Relaxed structures from a DFT study of these cases:
- a Ga vacancy with added H near the interface of amorphous Al2O3 on amorphous InGa3Zn2O8
- a Ga vacancy near the interface of amorphous Al2O3 on amorphous InGa3Zn2O8

They can include metastable forms and reference structures, such as a clean host or a free molecule. Learned potentials proposed many of the starting structures, and made any amorphous part.

A periodic cell (Al52Ga29In10O158Zn20, charge -3), relaxed in r2SCAN:
269
Lattice="11 0 0 0 11 0 0 0 25.3497" pbc="T T T"
Ga 8.365 3.887 0.235
O 7.862 9.338 0.236
O 0.282 9.879 0.284
In 2.508 3.878 0.434
Zn 7.56 0.299 0.708
Zn 3.604 0.656 0.689
O 5.636 7.172 0.8
Ga 9.581 9.055 0.937
Ga 5.537 5.216 0.977
Ga 3.406 7.317 1.037
O 5.773 3.164 1.219
O 3.677 5.45 1.157
O 8.926 5.447 1.175
O 1.49 7.699 1.207
In 10.961 6.157 1.256
O 8.98 2.804 1.614
O 2.986 2.272 1.687
Zn 10.926 2.844 1.711
O 3.287 10.084 1.74
O 0.342 0.957 1.761
Zn 1.435 9.69 1.907
O 8.976 10.522 2.132
O 6.267 0.317 2.167
O 0.775 4.449 2.338
O 9.856 7.76 2.336
Ga 6.025 2.057 2.629
O 5.986 5.476 2.824
Zn 8.287 6.363 2.811
O 3.897 7.8 2.803
O 7.247 7.964 3.149
Ga 10.273 0.34 3.17
Zn 8.696 3.611 3.311
Ga 5.596 7.262 3.331
Ga 2.818 1.995 3.474
Ga 3.825 9.828 3.476
In 7.278 9.989 3.481
O 0.369 9.794 3.595
O 7.282 2.378 3.937
O 4.65 2.485 3.893
O 0.985 6.71 3.888
Zn 4.788 4.527 3.956
Ga 10.711 8.03 3.97
O 2.818 0.318 4.12
Ga 1.292 4.798 4.093
O 9.993 1.841 4.254
O 8.704 5.185 4.324
O 5.41 9.774 4.395
Zn 2.818 7.127 4.452
O 1.744 2.934 4.573
O 3.117 5.184 4.682
O 8.679 10.649 4.913
O 2.971 8.934 5.082
Ga 8.299 1.477 5.24
O 5.105 7.228 5.162
Zn 1.577 10.328 5.153
Ga 5.484 2.394 5.614
O 5.926 4.206 5.632
O 9.962 7.913 5.604
Zn 10.727 2.864 5.828
O 0.529 4.675 5.831
Ga 4.674 8.892 6.03
O 6.669 1.109 6.171
In 7.827 4.971 6.27
Zn 4.831 5.841 6.411
O 8.783 2.821 6.495
In 2.409 3.859 6.62
Zn 10.782 6.31 6.637
O 0.449 10.241 6.643
In 9.113 9.503 6.692
O 4.034 2.445 6.76
O 4.59 10.5 7.023
O 7.06 9.108 7.16
O 0.935 2.355 7.366
O 1.434 7.062 7.351
O 9.262 5.646 7.519
O 6.36 6.031 7.594
Ga 6.373 10.78 7.554
O 3.65 5.119 7.731
Zn 1.488 0.501 7.779
O 4.245 8.116 7.828
Ga 0.873 8.704 7.757
O 8.734 0.169 8.094
O 10.134 8.755 8.439
Ga 4.46 1.976 8.489
In 8.038 2.229 8.478
O 6.143 1.248 8.745
O 2.019 9.688 8.741
Ga 3.889 9.863 8.713
Zn 2.978 6.747 8.759
In 6.203 7.798 8.833
O 3.188 0.786 8.935
O 7.156 4.034 9.045
Ga 5.481 4.87 8.972
Ga 0.348 2.716 9.144
Zn 8.838 5.139 9.335
O 9.638 3.185 9.504
O 0.215 0.851 9.641
O 1.615 3.918 9.596
O 5.618 9.815 9.558
O 4.522 3.348 9.695
Ga 9.561 10.913 9.781
O 4.903 6.35 9.906
O 7.876 7.26 9.95
Ga 9.618 7.849 9.959
Zn 1.893 0.131 10.378
O 10.213 6.182 10.357
O 1.94 7.225 10.43
O 8.229 1.006 10.571
Zn 6.31 0.342 10.661
Ga 3.018 3.382 10.776
O 9.865 9.476 10.949
In 0.999 5.457 11.179
O 3.053 9.893 11.224
O 2.419 1.773 11.486
In 9.2 2.594 11.65
O 3.011 4.84 11.811
Zn 7.845 6.345 11.773
O 0.099 3.512 11.943
Zn 4.405 6.222 11.865
Ga 2.236 8.376 11.864
O 5.31 1.225 12.072
O 8.36 4.503 12.084
Zn 3.698 0.258 12.493
O 6.128 6.811 12.513
O 10.31 1.119 12.826
Ga 1.095 1.634 12.818
Ga 9.884 9.145 12.828
O 3.466 7.607 12.949
O 8.499 7.94 12.888
O 0.648 8.402 13.023
O 0.535 5.722 13.287
Ga 6.101 2.178 13.423
O 1.994 0.108 13.479
O 7.995 2.192 13.542
Ga 6.721 8.257 13.527
O 6.134 3.998 13.699
Al 0.119 4.09 13.651
O 6.495 10.063 13.693
Al 8.001 4.154 13.786
O 1.286 2.873 14.12
Al 0.669 7.105 14.318
O 9.7 10.101 14.39
Ga 9.441 1.02 14.582
O 9.631 3.956 14.566
Al 3.731 7.482 14.707
O 7.653 5.656 14.752
Al 5.832 5.428 14.877
O 4.114 5.71 14.863
O 5.743 7.557 15.024
O 5.497 1.478 15.059
O 3.318 9.285 15.12
Al 1.986 10.488 15.114
Al 6.447 10.907 15.217
O 2.071 6.843 15.304
O 10.273 7.345 15.364
O 3.21 3.423 15.701
O 8.033 0.453 15.849
Al 2.665 5.142 15.803
O 10.538 1.883 15.943
Al 1.565 2.564 15.876
Al 8.659 6.608 15.905
Al 9.901 9.061 15.869
O 0.646 9.706 16.041
O 2.308 0.941 16.051
O 8.205 8.378 16.054
Al 4.764 2.787 16.152
O 0.837 4.287 16.199
Al 9.931 3.604 16.389
O 5.844 4.206 16.353
O 5.733 9.862 16.427
Al 6.453 8.154 16.68
Al 4.083 9.407 16.706
O 8.136 2.943 16.926
O 9.128 5.198 16.937
O 7.011 6.434 17.159
O 4.29 7.743 17.155
Al 7.352 4.545 17.26
Al 8.05 1.275 17.429
O 2.73 5.373 17.589
O 4.425 1.957 17.654
O 2.956 10.216 17.687
O 1.633 2.519 17.846
Al 1.182 9.636 17.763
Al 2.785 1.044 17.91
Al 3.021 7.019 18.137
O 10.38 3.459 18.245
Al 1.274 4.381 18.155
O 1.527 7.977 18.224
O 10.295 9.12 18.178
O 6.642 0.65 18.327
O 6.892 8.594 18.412
O 9.419 0.821 18.487
Al 0.011 1.811 18.547
O 0.956 0.193 18.63
O 0.226 5.747 18.629
Al 9.553 5.054 18.919
Al 7.379 6.921 18.887
Al 10.867 7.456 18.946
O 7.593 4.78 19.048
O 9.109 6.89 19.116
Al 5.247 1.59 19.195
Al 6.481 10.1 19.324
Al 9.535 10.258 19.358
O 3.517 0.964 19.677
O 4.861 9.389 19.743
O 3.562 6.84 19.805
O 1.979 4.254 20.025
O 6.041 2.962 20.128
O 6.089 6.492 20.064
O 8.029 10.03 20.241
O 0.54 1.885 20.289
Al 1.053 0.147 20.497
Al 6.296 4.749 20.457
O 5.843 0.519 20.638
O 2.208 9.762 20.634
O 9.857 4.715 20.672
O 0.291 7.535 20.68
Al 5.008 7.84 20.665
Al 3.876 10.515 20.685
Al 3.02 5.492 20.777
O 10.496 10.343 20.815
Al 1.399 3.061 21.2
O 4.46 4.645 21.401
Al 6.647 1.893 21.465
Al 0.124 5.848 21.483
Al 1.835 8.144 21.535
O 6.329 8.515 21.748
O 1.88 6.232 21.911
O 3.679 8.176 21.929
Al 7.682 9.536 21.906
O 8.33 2.338 21.998
O 7.28 4.889 22.027
Al 8.977 4.226 22.148
O 2.769 2.457 22.246
O 1.095 0.381 22.312
O 0.485 3.956 22.391
O 4.014 10.94 22.503
Al 10.713 10.158 22.609
Al 4.208 3.42 22.653
O 9.182 9.038 22.741
O 9.884 6.041 22.758
O 7.198 0.044 22.908
O 5.708 2.488 22.854
Al 2.57 0.836 23.05
O 0.905 8.807 23.056
Al 8.5 1.311 23.462
Al 6.652 5.747 23.452
O 5.081 6.372 23.542
Al 4.292 7.895 23.518
Al 5.467 10.778 23.547
Al 9.323 7.456 23.558
O 10.017 0.46 23.902
O 9.322 3.802 23.958
Al 0.092 3.963 24.065
O 7.663 7.075 24.077
O 5.431 9.134 24.221
O 4.089 3.481 24.427
O 2.159 0.565 24.714
O 2.955 7.997 24.671
Al 5.755 2.6 24.769
O 6.687 4.551 24.84
Al 1.126 8.366 24.793
O 5.171 0.867 24.906
O 7.585 1.904 24.874
O 0.969 5.158 25.008
O 10.335 7.681 25.005
O 0.549 2.592 25.096
Al 6.646 8.162 25.092
Al 0.44 0.741 25.235

A periodic cell (Al52Ga29In10O158Zn20, charge -3), relaxed in r2SCAN:
269
Lattice="11 0 0 0 11 0 0 0 25.3497" pbc="T T T"
Ga 8.358 3.871 0.245
O 7.852 9.321 0.245
O 0.276 9.862 0.292
In 2.505 3.86 0.444
Zn 7.542 0.282 0.713
Zn 3.6 0.636 0.697
O 5.63 7.157 0.81
Ga 9.572 9.04 0.943
Ga 5.532 5.205 0.99
Ga 3.399 7.301 1.051
O 5.765 3.152 1.23
O 3.67 5.433 1.169
O 8.915 5.432 1.188
O 1.482 7.682 1.217
In 10.952 6.141 1.26
O 8.974 2.79 1.626
O 2.978 2.253 1.699
Zn 10.92 2.828 1.718
O 0.334 0.94 1.77
O 3.278 10.068 1.756
Zn 1.425 9.672 1.917
O 8.964 10.505 2.141
O 6.255 0.304 2.181
O 0.764 4.435 2.349
O 9.846 7.744 2.343
Ga 6.013 2.045 2.641
O 5.972 5.462 2.842
Zn 8.277 6.348 2.82
O 3.888 7.78 2.822
Ga 10.261 0.324 3.175
O 7.238 7.944 3.174
Zn 8.686 3.596 3.32
Ga 5.586 7.247 3.361
Ga 2.805 1.976 3.486
Ga 3.813 9.81 3.494
In 7.264 9.972 3.489
O 0.356 9.777 3.605
O 4.636 2.472 3.906
O 0.971 6.693 3.907
O 7.268 2.369 3.951
Zn 4.772 4.514 3.972
Ga 10.697 8.013 3.979
O 2.807 0.3 4.14
Ga 1.277 4.781 4.106
O 9.977 1.82 4.265
O 8.694 5.169 4.337
O 5.399 9.746 4.41
Zn 2.804 7.108 4.47
O 1.727 2.917 4.582
O 3.101 5.165 4.704
O 8.66 10.632 4.924
O 2.958 8.914 5.103
O 5.091 7.205 5.193
Zn 1.56 10.305 5.165
Ga 8.283 1.461 5.252
Ga 5.47 2.38 5.626
O 9.943 7.896 5.612
O 5.913 4.193 5.65
Zn 10.724 2.836 5.829
O 0.512 4.656 5.846
Ga 4.659 8.871 6.052
O 6.65 1.089 6.179
In 7.818 4.948 6.28
Zn 4.822 5.815 6.446
O 8.771 2.804 6.509
In 2.395 3.853 6.64
Zn 10.757 6.291 6.643
In 9.093 9.485 6.696
O 0.422 10.224 6.651
O 4.022 2.441 6.776
O 4.578 10.473 7.046
O 7.043 9.083 7.174
O 0.93 2.331 7.369
O 1.4 7.054 7.363
O 9.235 5.644 7.539
O 6.348 5.998 7.632
Ga 6.361 10.762 7.57
Zn 1.489 0.48 7.777
O 3.621 5.119 7.76
Ga 0.839 8.694 7.771
O 4.23 8.091 7.865
O 8.711 0.149 8.098
Ga 4.452 1.965 8.503
In 8.033 2.209 8.495
O 10.1 8.751 8.466
O 2.002 9.676 8.738
Ga 3.877 9.844 8.745
O 6.134 1.236 8.754
Zn 2.937 6.737 8.758
In 6.197 7.781 8.848
O 3.182 0.771 8.945
Ga 5.5 4.856 9.028
Ga 0.348 2.689 9.147
O 7.165 4.009 9.099
Zn 8.848 5.103 9.357
O 9.642 3.162 9.512
O 0.204 0.827 9.644
O 1.609 3.897 9.598
O 5.619 9.799 9.57
O 4.517 3.337 9.71
Ga 9.555 10.881 9.78
O 4.954 6.332 9.98
O 7.839 7.256 10.023
Ga 9.586 7.831 9.986
Zn 1.879 0.12 10.382
O 10.208 6.169 10.353
O 1.937 7.202 10.439
O 8.232 0.985 10.576
Zn 6.317 0.324 10.666
Ga 3.007 3.367 10.785
O 9.855 9.457 10.969
In 0.984 5.439 11.19
O 3.051 9.876 11.202
O 2.421 1.753 11.49
In 9.214 2.566 11.661
O 2.991 4.822 11.824
Zn 7.803 6.302 11.813
Zn 4.391 6.192 11.901
Ga 2.23 8.366 11.864
O 0.108 3.496 11.954
O 5.317 1.197 12.074
O 8.39 4.481 12.097
Zn 3.706 0.233 12.486
O 10.324 1.093 12.834
Ga 1.105 1.609 12.829
O 6.113 6.614 12.762
Ga 9.873 9.129 12.845
O 3.493 7.632 12.938
O 8.469 7.927 12.882
O 0.642 8.381 13.024
O 0.531 5.71 13.302
Ga 6.117 2.149 13.421
O 2.008 0.079 13.475
O 8.013 2.157 13.55
Ga 6.74 8.237 13.596
O 6.163 3.966 13.659
Al 0.133 4.072 13.665
O 6.492 10.043 13.709
Al 8.023 4.121 13.8
O 1.299 2.85 14.124
Al 0.665 7.094 14.333
O 9.701 10.082 14.406
Ga 9.449 1.004 14.596
O 9.646 3.92 14.575
Al 5.855 5.503 14.68
Al 3.729 7.489 14.704
O 7.691 5.641 14.752
O 4.119 5.715 14.812
O 5.507 1.469 15.059
O 5.737 7.572 15.066
O 3.332 9.28 15.131
Al 2.002 10.483 15.12
Al 6.45 10.899 15.233
O 2.081 6.843 15.302
O 10.277 7.343 15.385
O 3.224 3.425 15.696
Al 2.699 5.143 15.794
O 8.037 0.441 15.86
Al 1.584 2.563 15.88
Al 8.66 6.602 15.924
Al 9.907 9.057 15.904
O 2.328 0.94 16.047
O 10.545 1.863 15.958
O 8.2 8.378 16.045
O 0.661 9.704 16.04
Al 4.793 2.813 16.141
O 0.844 4.275 16.196
O 5.859 4.228 16.298
Al 9.935 3.588 16.397
O 5.739 9.863 16.452
Al 6.461 8.151 16.707
Al 4.092 9.398 16.722
O 8.138 2.94 16.929
O 9.14 5.187 16.942
Al 7.34 4.553 17.23
O 7.04 6.443 17.167
O 4.294 7.741 17.183
Al 8.054 1.274 17.435
O 4.447 1.973 17.646
O 2.736 5.37 17.584
O 2.963 10.22 17.69
O 1.646 2.51 17.846
Al 1.196 9.636 17.76
Al 2.812 1.052 17.902
Al 1.279 4.375 18.148
Al 3.021 7.012 18.148
O 10.282 9.114 18.148
O 10.392 3.449 18.247
O 1.529 7.977 18.226
O 6.649 0.648 18.337
O 6.904 8.589 18.432
O 9.421 0.816 18.492
Al 0.019 1.798 18.544
O 0.95 0.178 18.635
O 0.232 5.741 18.626
Al 9.553 5.045 18.911
Al 7.388 6.909 18.899
Al 10.871 7.449 18.94
O 7.589 4.782 19.037
O 9.119 6.885 19.123
Al 5.26 1.594 19.192
Al 6.486 10.098 19.335
Al 9.536 10.248 19.353
O 3.533 0.967 19.666
O 3.556 6.832 19.816
O 4.865 9.384 19.751
O 1.977 4.246 20.029
O 6.049 2.959 20.136
O 6.089 6.487 20.073
O 0.543 1.873 20.288
O 8.034 10.03 20.25
Al 1.051 0.135 20.498
Al 6.306 4.743 20.455
O 5.843 0.516 20.647
O 2.22 9.762 20.641
O 9.857 4.71 20.667
O 0.297 7.535 20.674
Al 5.008 7.834 20.673
Al 3.886 10.523 20.685
Al 3.018 5.481 20.787
O 10.5 10.319 20.812
Al 1.392 3.053 21.202
O 4.456 4.634 21.412
Al 6.648 1.89 21.473
Al 0.117 5.85 21.472
Al 1.84 8.137 21.537
O 6.328 8.51 21.757
O 1.87 6.219 21.916
O 3.678 8.16 21.94
Al 7.683 9.529 21.913
O 8.332 2.327 22.011
O 7.285 4.878 22.031
Al 8.988 4.221 22.153
O 1.087 0.369 22.316
O 2.762 2.447 22.252
O 0.463 3.93 22.395
O 4.013 10.936 22.508
Al 10.711 10.143 22.61
Al 4.203 3.406 22.659
O 9.181 9.026 22.747
O 9.881 6.034 22.752
O 7.197 0.03 22.922
O 5.705 2.478 22.863
Al 2.562 0.824 23.055
O 0.905 8.794 23.062
Al 8.497 1.296 23.472
Al 6.65 5.729 23.457
Al 4.286 7.879 23.529
O 5.082 6.36 23.554
Al 9.318 7.443 23.562
Al 5.463 10.764 23.553
O 10.014 0.446 23.91
O 9.318 3.801 23.971
Al 0.088 3.944 24.073
O 7.66 7.058 24.085
O 5.423 9.121 24.23
O 4.082 3.464 24.434
O 2.155 0.548 24.72
O 2.949 7.98 24.684
Al 5.75 2.589 24.777
O 6.679 4.535 24.849
Al 1.121 8.351 24.8
O 5.171 0.851 24.917
O 7.583 1.893 24.884
O 0.965 5.139 25.016
O 10.33 7.664 25.01
O 0.544 2.574 25.106
Al 6.638 8.143 25.096
Al 0.434 0.724 25.241

A periodic cell (Al52Ga29In10O158Zn20, net moment 1 μB), relaxed in r2SCAN:
269
Lattice="11 0 0 0 11 0 0 0 25.3497" pbc="T T T"
Ga 8.389 3.893 0.239
O 7.879 9.361 0.251
O 0.308 9.905 0.269
In 2.545 3.907 0.417
Zn 7.59 0.34 0.672
Zn 3.632 0.68 0.667
O 5.688 7.184 0.84
Ga 9.614 9.074 0.917
Ga 5.562 5.219 0.995
Ga 3.414 7.337 1.04
O 5.805 3.187 1.226
O 3.702 5.475 1.163
O 8.946 5.455 1.179
In 10.974 6.175 1.224
O 1.508 7.718 1.205
O 9.004 2.806 1.624
O 3.024 2.301 1.668
Zn 10.957 2.886 1.691
O 3.319 10.087 1.697
O 0.397 0.996 1.754
Zn 1.463 9.714 1.886
O 6.319 0.373 2.136
O 9.032 10.547 2.114
O 9.877 7.775 2.326
O 0.784 4.496 2.354
Ga 6.034 2.09 2.648
Zn 8.327 6.357 2.822
O 3.924 7.817 2.82
O 5.983 5.464 2.862
Ga 10.326 0.376 3.14
O 7.283 7.953 3.21
Zn 8.719 3.575 3.331
Ga 5.624 7.255 3.302
Ga 2.828 2.029 3.448
Ga 3.848 9.858 3.432
In 7.334 9.995 3.374
O 0.402 9.818 3.583
O 4.65 2.525 3.915
Ga 10.733 8.069 3.947
O 7.246 2.407 4.016
Zn 4.778 4.551 4.007
O 1.013 6.75 3.952
O 2.845 0.347 4.08
Ga 1.291 4.845 4.109
O 9.963 1.822 4.263
O 8.712 5.16 4.344
O 5.464 9.908 4.316
Zn 2.838 7.19 4.483
O 1.761 2.976 4.559
O 3.131 5.235 4.798
O 8.613 10.637 4.926
O 3.077 8.985 5.095
Zn 1.638 10.337 5.125
O 5.178 7.289 5.202
Ga 8.257 1.447 5.277
Ga 5.478 2.394 5.638
O 9.964 7.936 5.584
O 5.87 4.235 5.737
Zn 10.754 2.824 5.777
O 0.505 4.665 5.847
Ga 4.913 9.03 5.89
O 6.631 1.117 6.286
In 7.797 4.908 6.25
O 8.794 2.794 6.523
Zn 4.753 5.941 6.459
In 2.41 3.864 6.605
Zn 10.684 6.288 6.559
In 8.957 9.437 6.628
O 0.459 10.299 6.581
O 4.001 2.432 6.784
O 6.887 9.045 7.046
O 4.558 10.309 7.168
O 0.945 2.336 7.345
O 1.304 7.075 7.336
O 9.127 5.758 7.518
Ga 0.777 8.758 7.638
Zn 1.564 0.482 7.716
O 6.211 6.05 7.748
Ga 6.339 10.744 7.739
O 3.62 5.139 7.836
O 8.503 0.048 8.112
O 10.048 8.807 8.391
Ga 4.389 1.914 8.506
In 7.972 2.184 8.453
O 4.163 7.937 8.484
Zn 2.661 6.718 8.748
O 6.074 1.291 8.832
In 6.251 7.857 8.848
O 1.906 9.626 8.751
Ga 5.385 4.744 8.89
Ga 3.825 9.729 8.92
O 3.147 0.701 8.959
O 7.087 3.991 8.985
Ga 0.254 2.646 9.072
Zn 8.784 5.059 9.279
O 9.568 3.17 9.505
O 0.092 0.807 9.584
O 1.457 3.885 9.632
O 5.731 9.876 9.568
O 4.397 3.321 9.712
Ga 9.476 10.851 9.751
Ga 9.621 7.869 9.899
O 7.845 7.461 10.078
O 5.355 6.178 10.315
Zn 1.722 10.956 10.314
O 10.036 6.167 10.438
O 1.831 7.012 10.52
O 8.208 0.979 10.579
Zn 6.302 0.377 10.733
Ga 2.855 3.241 10.724
O 9.943 9.456 10.953
O 3.052 9.761 11.12
In 0.798 5.307 11.264
O 2.25 1.618 11.38
O 5.707 5.987 11.586
In 9.127 2.554 11.683
Zn 8.196 6.395 11.756
Ga 2.303 8.214 11.835
O 2.747 4.524 11.962
O 5.193 1.226 12.09
O 10.988 3.43 12.1
O 8.282 4.538 12.074
Zn 3.58 0.23 12.373
Zn 4.048 5.56 12.748
Ga 0.978 1.567 12.757
Ga 10.003 9.184 12.824
O 10.203 0.995 12.886
O 3.568 7.479 12.929
O 8.549 7.936 12.927
O 0.699 8.339 13.036
O 1.921 0.019 13.399
Ga 5.989 2.23 13.396
O 7.848 2.257 13.444
O 0.44 5.674 13.363
O 6.022 4.084 13.722
Al 7.954 4.128 13.763
O 6.686 10.207 13.774
Al 0.166 4.03 13.901
O 1.319 2.702 14.091
Ga 7.242 8.533 14.085
Al 0.647 7.079 14.357
O 9.723 9.996 14.472
O 9.547 3.828 14.597
Ga 9.531 0.921 14.676
O 7.673 5.666 14.708
Al 3.775 7.541 14.706
O 4.144 5.705 14.794
O 5.804 7.519 14.885
Al 5.887 5.434 15.027
O 5.509 1.548 15.089
O 3.385 9.314 15.062
Al 2.03 10.497 15.052
Al 6.478 0.037 15.283
O 2.117 6.855 15.261
O 10.291 7.324 15.484
O 3.235 3.451 15.655
Al 1.619 2.534 15.838
Al 2.592 5.131 15.766
O 8.093 0.489 15.89
O 0.822 4.301 15.866
Al 8.668 6.555 15.923
O 8.111 8.349 15.875
O 2.385 0.924 16.026
O 10.591 1.844 16.017
Al 10.008 9.042 16.007
O 0.748 9.691 16.009
Al 4.763 2.814 16.176
Al 9.891 3.553 16.399
O 5.856 4.226 16.416
O 5.775 9.848 16.381
Al 6.382 8.113 16.721
Al 4.12 9.448 16.661
O 9.123 5.159 16.936
O 8.139 2.925 17.001
O 4.33 7.734 17.036
O 7.022 6.422 17.126
Al 7.372 4.511 17.332
Al 8.069 1.267 17.493
O 2.703 5.368 17.536
O 4.443 1.986 17.668
Al 1.28 9.662 17.723
O 3.029 10.218 17.687
O 1.678 2.569 17.774
Al 2.826 1.054 17.908
O 10.265 9.141 18.017
Al 3.046 7.016 18.094
O 10.454 3.48 18.206
O 1.554 7.991 18.171
O 6.637 0.623 18.301
Al 1.349 4.362 18.294
O 6.918 8.574 18.386
O 9.457 0.829 18.501
Al 0.045 1.808 18.491
O 1.009 0.211 18.567
O 0.274 5.743 18.583
Al 9.599 5.067 18.908
Al 7.411 6.901 18.901
Al 10.916 7.448 18.9
O 9.156 6.912 19.023
O 7.628 4.827 19.075
Al 5.267 1.596 19.21
Al 6.5 10.089 19.334
Al 9.564 10.249 19.326
O 3.533 0.968 19.67
O 3.595 6.827 19.745
O 4.875 9.382 19.703
O 2.032 4.251 20.033
O 6.083 2.965 20.119
O 6.109 6.5 20.062
O 0.6 1.903 20.224
O 8.067 10.023 20.207
Al 1.103 0.162 20.46
Al 6.298 4.756 20.5
O 5.87 0.514 20.62
O 0.319 7.547 20.629
O 2.241 9.762 20.593
O 9.892 4.748 20.65
Al 5.039 7.853 20.659
Al 3.909 10.511 20.676
Al 3.062 5.519 20.784
O 10.556 10.326 20.753
Al 1.424 3.051 21.214
O 4.497 4.661 21.395
Al 6.686 1.885 21.471
Al 0.144 5.875 21.483
Al 1.855 8.166 21.52
O 6.356 8.561 21.704
O 1.899 6.254 21.886
O 3.705 8.167 21.903
Al 7.716 9.568 21.894
O 8.371 2.366 21.975
O 7.309 4.912 22.032
Al 9.007 4.249 22.141
O 2.804 2.473 22.24
O 1.128 0.409 22.263
O 0.498 3.968 22.373
O 4.043 10.941 22.484
Al 10.746 10.182 22.578
Al 4.242 3.432 22.655
O 9.902 6.068 22.74
O 9.216 9.066 22.716
O 5.74 2.504 22.841
O 7.228 0.087 22.874
Al 2.601 0.844 23.032
O 0.936 8.83 23.031
Al 8.549 1.354 23.448
Al 6.684 5.763 23.468
O 5.114 6.397 23.54
Al 9.344 7.484 23.545
Al 4.313 7.912 23.51
Al 5.497 10.794 23.538
O 10.059 0.486 23.869
O 9.349 3.823 23.952
Al 0.117 3.977 24.057
O 7.689 7.104 24.072
O 5.465 9.146 24.205
O 4.126 3.506 24.421
O 2.184 0.579 24.69
O 2.978 8.013 24.664
Al 5.789 2.625 24.766
O 6.713 4.566 24.845
Al 1.154 8.392 24.779
O 5.205 0.889 24.89
O 7.624 1.939 24.856
O 0.999 5.175 24.992
O 10.364 7.706 24.986
O 0.576 2.612 25.088
Al 6.669 8.176 25.098
Al 0.473 0.765 25.222
